Relaxed crystal structures

In4SiS4 (Pa-3), relaxed in r2SCAN:
{"group": "Pa-3", "cell": {"a": 12.253}, "sites": [["In", "8c", 0.223, 0.223, 0.223], ["In", "24d", 0.0367, 0.5586, 0.7249], ["Si", "8c", 0.1013, 0.1013, 0.1013], ["S", "8c", 0.4234, 0.4234, 0.4234], ["S", "24d", 0.077, 0.7469, 0.1688]]}

Ga4SnS4 (Pa-3), relaxed in r2SCAN:
{"group": "Pa-3", "cell": {"a": 11.759}, "sites": [["Ga", "8c", 0.2269, 0.2269, 0.2269], ["Ga", "24d", 0.0319, 0.5741, 0.7275], ["Sn", "8c", 0.0986, 0.0986, 0.0986], ["S", "8c", 0.4178, 0.4178, 0.4178], ["S", "24d", 0.0831, 0.7449, 0.1656]]}

Ga4SiS4 (Pa-3), relaxed in r2SCAN:
{"group": "Pa-3", "cell": {"a": 11.468}, "sites": [["Ga", "8c", 0.2211, 0.2211, 0.2211], ["Ga", "24d", 0.0397, 0.5642, 0.7223], ["Si", "8c", 0.1001, 0.1001, 0.1001], ["S", "8c", 0.4184, 0.4184, 0.4184], ["S", "24d", 0.0836, 0.748, 0.1617]]}

In4GeS4 (Pa-3), relaxed in HSEsol:
{"group": "Pa-3", "cell": {"a": 12.151}, "sites": [["In", "8c", 0.224, 0.224, 0.224], ["In", "24d", 0.0347, 0.5605, 0.7259], ["Ge", "8c", 0.1007, 0.1007, 0.1007], ["S", "8c", 0.4241, 0.4241, 0.4241], ["S", "24d", 0.0759, 0.7454, 0.1705]]}
